Relaxed point defects in SrTiN2 (P4/nmm)

Each is one defect in a periodic cell, named by the atoms that it adds and removes. Nearby atoms may have rearranged, and its site needn't be the most stable one. Unless it was free, the lattice is the bulk crystal's, which may come from another functional.

Sr in place of one Ti atom (N32Sr17Ti15, charge -1, atomic moments summing to 0.7 μB), relaxed in r2SCAN:
64
Lattice="0 7.758 -7.7066 7.758 0 -7.7066 -7.758 0 -7.7066" pbc="T T T"
N 0.973 6.64 -18.932
Ti -0.996 6.759 -18.509
Ti 2.938 6.76 -18.511
N -0.988 2.925 -16.817
N -4.831 6.769 -16.817
Sr -2.907 4.848 -16.682
Sr 0.97 4.853 -16.67
N -1.038 6.719 -16.673
N 2.979 6.719 -16.676
N 0.978 0.977 -14.62
Sr 2.955 2.948 -14.272
Sr -1.016 2.966 -14.291
Sr -4.789 6.74 -14.29
Sr 6.736 6.73 -14.272
N -2.912 4.844 -14.095
N 4.848 4.846 -14.099
Sr -0.976 6.775 -14.142
Sr 2.914 6.789 -14.147
N 0.976 4.762 -14.04
Sr 0.965 0.962 -12.394
Ti -2.908 4.847 -12.252
Ti 4.85 4.846 -12.257
Ti -2.891 0.967 -12.192
Ti 0.972 4.831 -12.194
Ti -6.787 4.863 -12.193
N -2.918 2.928 -11.59
N 4.854 2.927 -11.598
N -4.827 4.837 -11.591
N 6.769 4.842 -11.601
N -0.988 4.857 -11.594
N 2.931 4.851 -11.596
N -2.896 6.766 -11.593
N 0.974 6.786 -11.593
N 4.845 6.766 -11.601
N -1.114 0.969 -11.225
N 3.054 0.964 -11.238
N 0.969 3.049 -11.236
Ti -4.826 2.929 -10.931
Ti 6.773 2.924 -10.938
Ti -0.99 6.765 -10.932
Ti 2.927 6.77 -10.937
Ti -0.995 2.935 -10.804
Ti 2.935 2.932 -10.807
Sr -6.788 0.966 -9.197
N -4.828 2.928 -9.104
N -0.987 6.769 -9.103
Sr -2.903 0.968 -8.963
Sr 0.974 0.969 -9.04
Sr 4.838 0.966 -8.963
N -1.035 2.974 -8.969
N 2.977 2.974 -8.97
Sr -2.908 4.846 -8.963
Sr 0.968 4.838 -8.963
N 0.968 0.965 -6.393
Sr -0.968 2.913 -6.44
Sr 2.916 2.909 -6.436
N -2.99 0.969 -6.335
N 4.949 0.968 -6.332
N 0.975 4.941 -6.333
Ti 0.972 0.967 -4.567
Ti -2.922 0.968 -4.488
N -0.968 0.97 -3.886
N 2.911 0.966 -3.892
N 0.969 2.908 -3.89

Ti in place of one N atom (N31Sr16Ti17, charge +1, atomic moments summing to 1.7 μB), loosely relaxed in r2SCAN:
64
Lattice="0 7.758 -7.7066 7.758 0 -7.7066 -7.758 0 -7.7066" pbc="T T T"
N -1.023 4.84 -19.167
N 0.999 6.848 -19.098
Ti -1.043 6.801 -18.622
Ti 2.927 6.645 -18.501
N -0.991 2.883 -16.758
Sr 0.748 4.923 -16.798
N -4.856 6.748 -16.758
N -1.045 6.821 -16.79
Sr -2.933 4.859 -16.641
N 2.877 6.569 -16.648
Sr 2.804 3.926 -14.755
Sr -4.85 6.526 -14.187
Sr -0.954 6.76 -14.188
Sr -1.003 2.927 -14.148
Sr 6.731 6.785 -14.119
Sr 2.876 6.975 -14.098
N 1.42 1.075 -13.97
N -2.845 4.838 -13.991
N 0.766 4.876 -13.97
N 4.938 4.926 -14.043
Ti 3.233 1.668 -13.304
Ti -2.944 0.986 -12.238
Ti -6.825 4.832 -12.193
Ti 4.824 4.824 -12.211
Ti 0.901 0.94 -12.134
Ti -2.869 4.812 -12.148
Ti 0.93 4.815 -12.135
N -0.986 0.936 -11.788
N 4.738 2.729 -11.706
N -2.92 2.891 -11.568
N -4.876 4.854 -11.629
N 1.001 6.75 -11.594
N 4.822 6.775 -11.607
N 2.923 4.814 -11.468
N 1.012 2.785 -11.366
N -0.941 4.785 -11.385
N -2.883 6.718 -11.277
Ti -4.865 2.899 -10.955
Ti -0.976 2.85 -10.865
Ti 6.773 2.865 -10.887
Ti 2.897 6.77 -10.887
Ti 2.901 2.946 -10.825
Ti -0.876 6.724 -10.798
N -4.85 2.842 -9.151
N -1.007 2.804 -9.022
N 2.973 2.873 -8.986
Sr -2.738 4.882 -9.016
N -0.853 6.762 -8.957
Sr 4.881 0.931 -8.897
Sr -6.714 0.972 -8.867
Sr -2.997 0.968 -8.893
Sr 0.938 0.967 -8.907
Sr 0.961 4.781 -8.911
N 4.788 0.994 -6.373
Sr -1.001 2.865 -6.426
Sr 2.897 2.903 -6.423
N -2.964 0.776 -6.291
N 0.938 0.973 -6.324
N 0.897 4.835 -6.312
Ti 0.967 0.949 -4.479
Ti -2.715 0.76 -4.332
N 2.888 0.961 -3.858
N 0.916 2.929 -3.862
N -0.904 0.922 -3.752

Ti in place of one N atom (N31Sr16Ti17, charge +3, atomic moments summing to 1.7 μB), loosely relaxed in r2SCAN:
64
Lattice="0 7.758 -7.7066 7.758 0 -7.7066 -7.758 0 -7.7066" pbc="T T T"
N -1.003 4.787 -19.105
N 1 6.725 -19.023
Ti 2.933 6.555 -18.461
Ti -1.057 6.744 -18.526
N -0.961 2.769 -16.775
Sr 0.676 4.817 -16.787
N -4.846 6.753 -16.778
N -1.081 6.771 -16.697
Sr -2.939 4.803 -16.636
N 2.992 6.455 -16.615
Sr 3.041 4.296 -15.074
Sr -0.976 2.865 -14.18
Sr -4.839 6.581 -14.161
Sr -0.871 6.705 -14.152
Sr 6.779 6.775 -14.171
N 0.902 4.765 -14.057
N 1.054 0.858 -14.011
N -2.831 4.841 -14.026
N 5.07 4.864 -13.982
Sr 2.943 7.06 -14.049
Ti 2.501 1.98 -13.492
Ti -2.891 0.971 -12.203
Ti -6.811 4.795 -12.179
Ti -2.852 4.816 -12.207
Ti 0.998 4.798 -12.222
Ti 4.872 4.819 -12.168
Ti 0.852 0.774 -12.069
N 1.113 2.726 -11.74
N 1.007 6.779 -11.683
N -4.836 4.802 -11.645
N 4.836 6.748 -11.59
N -0.973 0.89 -11.523
N -2.847 2.9 -11.546
N -0.906 4.828 -11.473
N 2.921 4.816 -11.471
N 4.777 2.768 -11.402
N -2.958 6.824 -11.429
Ti -0.901 6.807 -10.952
Ti 6.771 2.819 -10.894
Ti -4.83 2.863 -10.935
Ti -0.915 2.861 -10.913
Ti 2.912 6.778 -10.896
Ti 2.904 2.953 -10.818
N -4.868 2.764 -9.14
N -0.9 2.855 -9.085
Sr -2.499 4.904 -9.123
N -0.87 6.845 -9.122
N 2.851 2.867 -8.998
Sr -6.716 0.947 -8.91
Sr 0.929 0.922 -8.893
Sr 4.864 0.939 -8.909
Sr 1.007 4.86 -8.906
Sr -3.012 0.988 -8.839
N 1.013 0.988 -6.392
Sr -0.927 2.908 -6.445
Sr 2.929 2.91 -6.433
N 4.892 0.977 -6.33
N 0.908 4.843 -6.296
N -3.539 1.13 -6.234
Ti 0.985 0.967 -4.562
Ti -2.913 0.94 -4.456
N -0.996 0.955 -4.149
N 2.933 0.963 -3.932
N 0.953 2.887 -3.844

Ti in place of one N atom (N31Sr16Ti17, charge +5), loosely relaxed in r2SCAN:
64
Lattice="0 7.758 -7.7066 7.758 0 -7.7066 -7.758 0 -7.7066" pbc="T T T"
N 0.907 6.753 -19.493
Ti -0.955 6.693 -18.563
Ti 2.803 6.751 -18.622
N -0.952 6.686 -16.752
N 2.746 6.742 -16.796
N -4.667 6.78 -16.801
N -0.956 2.523 -16.579
Sr -2.917 4.822 -16.629
Sr 1 4.799 -16.622
Sr 2.931 2.997 -14.171
Sr -4.809 6.714 -14.185
Sr 2.956 6.77 -14.174
Sr -0.962 6.895 -14.164
Sr -0.971 3.375 -13.962
N 4.864 4.688 -13.995
N -2.907 4.996 -13.99
N 0.996 5.025 -14.007
Sr 6.782 6.333 -13.947
Ti -2.737 0.98 -12.259
Ti -6.766 4.714 -12.173
Ti 4.859 4.735 -12.162
Ti -2.903 4.958 -12.164
Ti 0.995 4.982 -12.184
Ti 0.852 0.957 -12.13
N 0.888 2.964 -11.777
N -2.799 2.935 -11.724
N 4.974 6.731 -11.71
N -4.665 0.948 -11.638
N -4.832 4.831 -11.558
N 2.923 4.864 -11.572
N 2.746 0.988 -11.504
N 6.827 4.68 -11.457
N -0.973 5.016 -11.474
N 4.817 2.832 -11.353
N -2.96 6.884 -11.357
N -0.93 0.965 -11.31
N -6.721 2.798 -11.345
N 1.013 6.881 -11.345
Ti -4.715 2.917 -10.914
Ti 2.792 2.947 -10.917
Ti -0.946 3.007 -10.864
Ti 3.052 6.781 -10.922
Ti 6.791 2.753 -10.832
Ti -0.956 6.942 -10.835
Sr -6.304 0.962 -9.169
Sr 4.31 0.983 -9.168
N -4.672 2.919 -9.087
N -0.951 3.018 -9.053
N 2.742 2.963 -9.093
Sr -2.783 0.973 -8.93
Sr 0.863 0.977 -8.892
Sr -2.915 4.891 -8.921
Sr 0.996 4.895 -8.903
N -0.955 7.152 -8.875
Ti 6.718 0.957 -7.782
N 5.285 0.965 -6.49
Sr -0.958 2.803 -6.459
Sr 2.941 2.943 -6.465
N -3.034 0.968 -6.32
N 1.085 0.967 -6.338
N 0.982 4.671 -6.289
Ti -2.989 0.968 -4.51
Ti 1.066 0.97 -4.527
N -0.969 0.971 -4.064

Ti in place of one N atom (N31Sr16Ti17, charge +7), loosely relaxed in r2SCAN:
64
Lattice="0 7.758 -7.7066 7.758 0 -7.7066 -7.758 0 -7.7066" pbc="T T T"
N -0.969 4.85 -19.097
N 0.929 6.835 -19.05
Ti 2.788 6.631 -18.484
Ti -1.082 6.762 -18.459
N -4.816 6.736 -16.785
N -0.837 2.893 -16.659
N -1.098 6.81 -16.665
N 2.996 6.75 -16.696
Sr -2.832 4.797 -16.616
Sr 0.9 4.902 -16.613
Sr 2.917 3.472 -14.357
Sr -4.865 6.206 -14.369
Sr -1.026 2.946 -14.178
Sr 6.697 6.7 -14.244
Sr -0.921 6.758 -14.179
Sr 2.925 6.903 -14.163
N 1.35 0.558 -14.048
N -2.855 4.733 -14.017
N 4.937 4.874 -13.99
N 0.914 4.964 -14.017
Ti 2.924 0.952 -13.105
Ti 0.59 0.706 -12.256
Ti -2.951 0.952 -12.226
Ti -2.922 4.747 -12.232
Ti -6.84 4.827 -12.184
Ti 4.9 4.869 -12.181
Ti 0.978 4.959 -12.231
N 1.753 2.127 -11.859
N -3.643 7.522 -11.868
N -4.848 0.968 -11.552
N -6.781 2.931 -11.566
N 2.878 4.82 -11.562
N -4.822 4.874 -11.556
N 4.843 6.767 -11.569
N -1.057 1.012 -11.484
N -2.929 2.928 -11.537
N -0.969 4.846 -11.533
N 0.987 6.772 -11.536
N 4.894 2.857 -11.331
Ti -4.874 2.914 -10.865
Ti 2.935 6.783 -10.868
Ti -1.119 2.913 -10.841
Ti 3.038 3.069 -10.771
Ti -0.828 6.782 -10.839
Ti 6.904 2.939 -10.746
N -1.003 2.918 -9.069
N -4.881 2.96 -9.075
N -0.939 6.778 -9.068
N 2.822 2.955 -8.982
Sr -6.668 0.95 -8.87
Sr -3.031 0.991 -8.868
Sr 0.934 0.968 -8.927
Sr 4.887 0.976 -8.921
Sr -2.881 4.841 -8.91
Sr 0.933 4.852 -8.918
Sr 2.893 2.79 -6.451
Sr -0.884 2.992 -6.541
N 0.921 0.974 -6.325
N 4.895 0.964 -6.326
N -3.264 1.376 -6.335
N 0.875 4.817 -6.287
Ti 1.012 0.988 -4.517
Ti -2.516 1.228 -4.536
N -0.873 0.932 -3.76

Ti in place of one N atom (N31Sr16Ti17, charge -1), loosely relaxed in r2SCAN:
64
Lattice="0 7.758 -7.7066 7.758 0 -7.7066 -7.758 0 -7.7066" pbc="T T T"
N -0.989 4.839 -19.06
N 0.937 6.748 -18.866
Ti 2.96 6.72 -18.574
Ti -1.077 6.748 -18.463
N -4.86 6.741 -16.771
N -0.881 2.813 -16.718
Sr 0.875 4.927 -16.721
N 3.024 6.664 -16.69
Sr -2.905 4.762 -16.629
N -1.13 6.788 -16.626
Sr 3.042 3.723 -14.593
Sr -4.805 6.497 -14.197
Sr 6.742 6.771 -14.198
Sr -0.899 2.868 -14.146
N 0.916 4.932 -14.081
Sr -0.937 6.749 -14.11
Sr 2.917 6.94 -14.118
N 0.97 0.756 -14.042
N -2.827 4.791 -14.032
N 5.03 4.883 -13.977
Ti 2.589 1.503 -13.275
Ti -2.929 0.983 -12.17
Ti -6.807 4.841 -12.156
Ti -2.846 4.826 -12.187
Ti 1 4.795 -12.231
Ti 0.751 0.714 -12.057
Ti 4.886 4.836 -12.131
N 1.108 2.688 -11.737
N -4.843 4.874 -11.663
N 1.01 6.767 -11.65
N 4.823 6.762 -11.561
N -1.063 0.904 -11.462
N -4.847 0.975 -11.538
N -2.878 2.913 -11.481
N -0.883 4.797 -11.497
N 2.937 4.82 -11.525
N -2.868 6.792 -11.493
N 4.862 2.872 -11.357
Ti -4.838 2.931 -10.958
Ti -0.934 2.858 -10.885
Ti 6.816 2.862 -10.855
Ti 2.931 2.95 -10.872
Ti -0.907 6.775 -10.933
Ti 2.904 6.77 -10.901
N -4.874 2.931 -9.144
Sr -2.734 4.908 -9.066
N -0.911 6.804 -9.085
N -0.925 2.878 -9.032
N 2.839 2.891 -8.997
Sr -6.714 0.946 -8.897
Sr -2.996 1.009 -8.885
Sr 0.982 0.951 -8.913
Sr 4.864 0.962 -8.923
Sr 0.962 4.842 -8.92
N 1.001 0.966 -6.366
Sr -0.945 2.884 -6.408
Sr 2.918 2.892 -6.436
N 4.852 1.002 -6.318
N -3.331 1.151 -6.287
N 0.9 4.864 -6.293
Ti 0.989 0.957 -4.519
Ti -2.885 0.952 -4.384
N -0.944 0.978 -3.982
N 0.958 2.933 -3.921

Ti in place of one N atom (N31Sr16Ti17, charge +2, atomic moments summing to 0.9 μB), loosely relaxed in r2SCAN:
64
Lattice="0 7.758 -7.7066 7.758 0 -7.7066 -7.758 0 -7.7066" pbc="T T T"
N -0.995 4.781 -19.08
N 1 6.728 -18.987
Ti 2.936 6.557 -18.459
Ti -1.058 6.748 -18.52
N -0.936 2.756 -16.775
Sr 0.692 4.826 -16.783
N -4.846 6.748 -16.779
N -1.089 6.78 -16.684
Sr -2.937 4.801 -16.644
N 2.999 6.439 -16.606
Sr 3.064 4.241 -15.049
Sr -0.976 2.871 -14.18
Sr -4.838 6.593 -14.158
Sr 6.776 6.78 -14.177
N 0.909 4.754 -14.061
Sr -0.867 6.692 -14.144
Sr 2.957 7.044 -14.055
N 1.025 0.853 -14.006
N -2.834 4.848 -14.036
N 5.082 4.863 -13.973
Ti 2.456 1.983 -13.456
Ti -2.887 0.971 -12.198
Ti -6.806 4.796 -12.175
Ti -2.848 4.819 -12.206
Ti 0.991 4.786 -12.213
Ti 4.879 4.82 -12.155
Ti 0.843 0.775 -12.051
N 1.086 2.742 -11.731
N -4.839 4.816 -11.652
N 1.015 6.781 -11.68
N -2.858 2.906 -11.582
N 4.842 6.737 -11.593
N -0.989 0.887 -11.503
N -0.918 4.843 -11.476
N 2.932 4.806 -11.483
N -2.959 6.839 -11.426
N 4.784 2.752 -11.347
Ti -4.823 2.863 -10.958
Ti -0.907 6.811 -10.971
Ti 6.779 2.819 -10.898
Ti -0.91 2.864 -10.928
Ti 2.911 6.769 -10.906
Ti 2.898 2.949 -10.821
N -4.867 2.771 -9.161
N -0.903 2.865 -9.085
Sr -2.509 4.909 -9.129
N -0.877 6.85 -9.13
N 2.838 2.875 -8.995
Sr -6.709 0.94 -8.913
Sr 0.921 0.933 -8.896
Sr 4.863 0.939 -8.921
Sr 1 4.861 -8.909
Sr -3.014 0.999 -8.839
N 1.033 0.966 -6.406
Sr -0.915 2.9 -6.44
Sr 2.933 2.901 -6.429
N 4.898 0.976 -6.336
N 0.91 4.855 -6.296
N -3.564 1.165 -6.23
Ti 0.993 0.952 -4.568
Ti -2.916 0.949 -4.455
N -0.99 0.968 -4.208
N 2.938 0.959 -3.921
N 0.956 2.891 -3.879

Ti in place of one N atom (N31Sr16Ti17, charge +4, atomic moments summing to 0.8 μB), loosely relaxed in r2SCAN:
64
Lattice="0 7.758 -7.7066 7.758 0 -7.7066 -7.758 0 -7.7066" pbc="T T T"
N -1.03 4.805 -19.148
N 1.009 6.758 -19.1
Ti -1.05 6.771 -18.594
Ti 2.915 6.555 -18.458
N -1.022 2.817 -16.786
Sr 0.591 4.854 -16.817
N -4.837 6.75 -16.778
N -1.074 6.797 -16.769
Sr -2.956 4.822 -16.627
N 2.918 6.49 -16.62
Sr 2.899 4.411 -15.132
Sr -0.961 2.884 -14.177
Sr -4.849 6.551 -14.164
Sr -0.927 6.754 -14.167
Sr 6.759 6.745 -14.145
N 1.313 0.972 -14.004
N -2.835 4.83 -14.002
N 0.817 4.846 -14.023
N 4.983 4.832 -14.03
Sr 2.904 7.091 -14.027
Ti 2.9 1.968 -13.603
Ti -2.903 0.98 -12.23
Ti -6.826 4.801 -12.193
Ti -2.864 4.796 -12.192
Ti 0.979 4.822 -12.209
Ti 4.83 4.811 -12.209
Ti 0.911 0.852 -12.131
N -0.947 0.91 -11.685
N -4.845 4.793 -11.65
N 1.104 2.725 -11.595
N 4.735 2.753 -11.614
N 0.988 6.766 -11.639
N 4.82 6.777 -11.627
N -2.857 2.889 -11.502
N 2.908 4.82 -11.48
N -0.899 4.793 -11.424
N -2.939 6.759 -11.372
Ti -0.921 2.836 -10.89
Ti 6.742 2.836 -10.899
Ti -4.848 2.872 -10.902
Ti -0.888 6.768 -10.87
Ti 2.912 6.777 -10.887
Ti 2.911 2.947 -10.821
N -4.846 2.761 -9.101
N -0.909 2.806 -9.074
Sr -2.532 4.832 -9.083
N -0.867 6.803 -9.052
N 2.905 2.873 -9.006
Sr 0.947 0.914 -8.893
Sr 4.867 0.929 -8.889
Sr -6.714 0.963 -8.888
Sr -2.985 0.969 -8.882
Sr 1.013 4.833 -8.912
Sr -0.979 2.883 -6.45
Sr 2.918 2.921 -6.431
N -3.291 0.944 -6.264
N 0.966 1.008 -6.344
N 4.856 0.99 -6.346
N 0.888 4.827 -6.302
Ti 0.968 0.982 -4.521
Ti -2.853 0.849 -4.405
N -0.992 0.917 -3.968
N 2.903 0.976 -3.918
N 0.923 2.893 -3.789

Ti in place of one N atom (N31Sr16Ti17, charge +6, atomic moments summing to 0.8 μB), loosely relaxed in r2SCAN:
64
Lattice="0 7.758 -7.7066 7.758 0 -7.7066 -7.758 0 -7.7066" pbc="T T T"
N -0.978 4.852 -19.113
N 0.913 6.791 -18.996
Ti 2.807 6.642 -18.51
Ti -1.087 6.761 -18.46
N -4.827 6.735 -16.792
N -1.111 6.807 -16.663
N 3.009 6.766 -16.708
N -0.825 2.913 -16.641
Sr -2.841 4.793 -16.615
Sr 0.918 4.923 -16.616
Sr -4.882 6.186 -14.384
Sr 2.905 3.445 -14.328
Sr -1.006 2.939 -14.163
Sr 6.685 6.713 -14.248
Sr -0.959 6.786 -14.177
Sr 2.927 6.903 -14.171
N 1.316 0.543 -14.052
N -2.865 4.718 -14.023
N 4.924 4.866 -13.994
N 0.915 4.987 -14.033
Ti 2.961 0.903 -13.128
Ti 0.625 0.664 -12.256
Ti -2.953 0.958 -12.23
Ti -6.844 4.83 -12.18
Ti -2.922 4.76 -12.233
Ti 4.892 4.87 -12.182
Ti 0.965 4.985 -12.239
N -3.528 7.442 -11.863
N 1.796 2.071 -11.837
N -6.773 2.939 -11.566
N 2.863 4.822 -11.582
N -4.826 4.872 -11.571
N 4.831 6.767 -11.578
N -4.849 0.974 -11.529
N -1.058 1.004 -11.506
N -2.931 2.929 -11.542
N -0.966 4.843 -11.535
N 0.97 6.788 -11.543
N 4.907 2.893 -11.257
Ti -4.872 2.921 -10.863
Ti -1.11 2.901 -10.855
Ti -0.877 6.807 -10.856
Ti 2.923 6.785 -10.877
Ti 3.034 3.075 -10.768
Ti 6.911 2.952 -10.732
N -0.999 2.911 -9.076
N -4.877 2.97 -9.068
N -0.965 6.788 -9.079
N 2.8 2.968 -8.97
Sr -6.683 0.951 -8.863
Sr -3.027 0.99 -8.856
Sr 0.944 0.968 -8.942
Sr 4.877 0.981 -8.926
Sr -2.889 4.841 -8.917
Sr 0.91 4.857 -8.933
Sr 2.876 2.791 -6.451
Sr -0.882 2.978 -6.545
N 0.942 0.964 -6.331
N 4.865 0.978 -6.334
N -3.178 1.377 -6.323
N 0.867 4.824 -6.289
Ti 1.011 0.992 -4.52
Ti -2.526 1.252 -4.506
N -0.851 0.964 -3.748

Ti in place of one Sr atom (N32Sr15Ti17, charge +2), loosely relaxed in r2SCAN:
64
Lattice="0 7.758 -7.7066 7.758 0 -7.7066 -7.758 0 -7.7066" pbc="T T T"
N 0.967 6.787 -19.366
N -0.972 4.909 -19.123
N -2.892 6.836 -19.106
Ti 2.884 6.797 -18.62
Ti -0.881 6.906 -18.597
N -1.004 2.892 -16.782
N 2.913 6.733 -16.792
N -4.902 6.783 -16.796
Sr -3.012 4.786 -16.69
Sr 0.966 4.879 -16.656
N -0.595 7.236 -16.714
Sr -0.977 2.877 -14.196
Sr 2.881 2.924 -14.172
Sr -4.876 6.775 -14.173
Sr 2.861 6.794 -14.226
Sr 6.781 6.83 -14.191
N 1.005 0.97 -14.108
N 0.924 4.848 -14.071
Sr -1.048 6.748 -14.132
N -2.902 4.801 -14.046
N 4.849 4.903 -14.02
Ti 1.001 0.965 -12.282
Ti -2.946 0.963 -12.248
Ti -6.816 4.845 -12.248
Ti -2.915 4.809 -12.206
Ti 0.954 4.854 -12.246
Ti 4.835 4.889 -12.183
N -0.955 0.964 -11.727
N 0.923 6.824 -11.705
N 2.923 0.96 -11.595
N 0.961 2.895 -11.64
N 4.83 2.931 -11.573
N -4.86 4.823 -11.593
N 2.884 4.864 -11.552
N -2.912 6.76 -11.579
N -2.88 2.857 -11.456
N -0.958 4.783 -11.422
Ti -0.899 2.81 -10.904
Ti -4.88 2.898 -10.921
Ti 2.855 2.868 -10.901
Ti 6.765 2.927 -10.894
Ti -0.995 6.776 -10.905
Ti 2.879 6.804 -10.919
N -4.884 2.905 -9.095
N 2.83 2.866 -9.064
N -0.986 6.793 -9.085
Sr -6.834 0.98 -8.961
Sr -2.994 0.979 -8.951
Sr 4.759 0.963 -8.958
N -0.657 2.499 -8.99
Sr 0.957 4.837 -8.952
Sr -2.98 4.915 -8.979
Ti 0.528 1.025 -8.573
N 0.803 0.996 -6.669
Sr 2.852 2.91 -6.485
N -2.948 0.976 -6.377
N 4.794 0.96 -6.365
Sr -1.066 2.971 -6.42
N 0.903 4.845 -6.365
Ti -2.926 0.977 -4.552
Ti 0.898 0.973 -4.616
N -0.97 0.972 -3.954
N 2.837 0.976 -3.986
N 0.931 2.882 -3.947

Ti in place of one Sr atom (N32Sr15Ti17, charge +1, atomic moments summing to 0.8 μB), loosely relaxed in r2SCAN:
64
Lattice="0 7.758 -7.7066 7.758 0 -7.7066 -7.758 0 -7.7066" pbc="T T T"
N 0.969 6.782 -19.368
N -0.974 4.904 -19.144
N -2.895 6.83 -19.143
Ti 2.887 6.793 -18.607
Ti -0.901 6.883 -18.607
N -0.989 2.899 -16.784
N 2.948 6.684 -16.789
N -4.895 6.785 -16.801
Sr -2.952 4.839 -16.692
Sr 0.972 4.876 -16.661
N -0.728 7.127 -16.719
Sr -0.973 2.876 -14.194
Sr 2.87 2.926 -14.168
Sr -4.883 6.777 -14.167
Sr 2.856 6.803 -14.24
Sr 6.781 6.825 -14.193
N 1.005 0.973 -14.086
N 0.911 4.852 -14.077
Sr -1.06 6.755 -14.105
N -2.897 4.811 -14.045
N 4.862 4.886 -14.044
Ti 1.009 0.973 -12.252
Ti -6.813 4.843 -12.253
Ti 0.951 4.856 -12.25
Ti -2.944 0.967 -12.246
Ti -2.92 4.807 -12.209
Ti 4.84 4.887 -12.21
N -0.953 0.966 -11.713
N 0.927 6.818 -11.675
N 2.932 0.968 -11.56
N 0.97 2.911 -11.628
N 4.842 2.937 -11.603
N -4.864 4.825 -11.597
N 2.89 4.874 -11.6
N -2.913 6.759 -11.58
N -2.891 2.863 -11.466
N -0.965 4.792 -11.44
Ti -0.906 2.819 -10.901
Ti -4.882 2.899 -10.928
Ti 2.887 2.903 -10.897
Ti 6.77 2.919 -10.9
Ti -0.993 6.778 -10.899
Ti 2.881 6.802 -10.927
N -4.886 2.909 -9.097
N 2.951 2.996 -9.077
N -0.979 6.794 -9.077
Sr -6.826 0.981 -8.957
Sr -3.022 0.979 -8.95
Sr 4.76 0.976 -8.962
N -0.738 2.55 -9.013
Sr 0.973 4.828 -8.961
Sr -2.946 4.888 -8.977
Ti 0.37 0.964 -8.568
N 0.854 0.97 -6.583
Sr 2.851 2.899 -6.523
N -2.96 0.97 -6.367
N 4.799 0.968 -6.365
Sr -1.054 2.946 -6.417
N 0.91 4.841 -6.374
Ti 0.914 0.968 -4.626
Ti -2.929 0.972 -4.539
N 2.849 0.973 -3.96
N -0.978 0.971 -3.913
N 0.931 2.886 -3.946
